Relaxed structures from a DFT study of gaseous CrOF; name: fluorooxochromium

They can include metastable forms and fragments. An ion may have rearranged or come apart. Learned potentials proposed many of the starting structures.

The neutral form of CrOF (1 Cr, 1 F and 1 O atoms, quartet), relaxed in ωB97X-D3(BJ):
3
pbc="F F F"
Cr -0.083 -0.258 0.266
O 1.471 -0.129 0.478
F -1.388 0.387 -0.744

The cation of CrOF (1 Cr, 1 F and 1 O atoms, charge +1, triplet), relaxed in ωB97X-D3(BJ):
3
pbc="F F F"
Cr -0.128 -0.281 0.308
O 1.359 -0.146 0.457
F -1.231 0.427 -0.765

The anion of CrOF (1 Cr, 1 F and 1 O atoms, charge -1, quintet), relaxed in ωB97X-D3(BJ):
3
pbc="F F F"
Cr -0.02 -0.057 0.432
O 0.917 -1.332 -0.052
F -0.897 1.39 -0.38
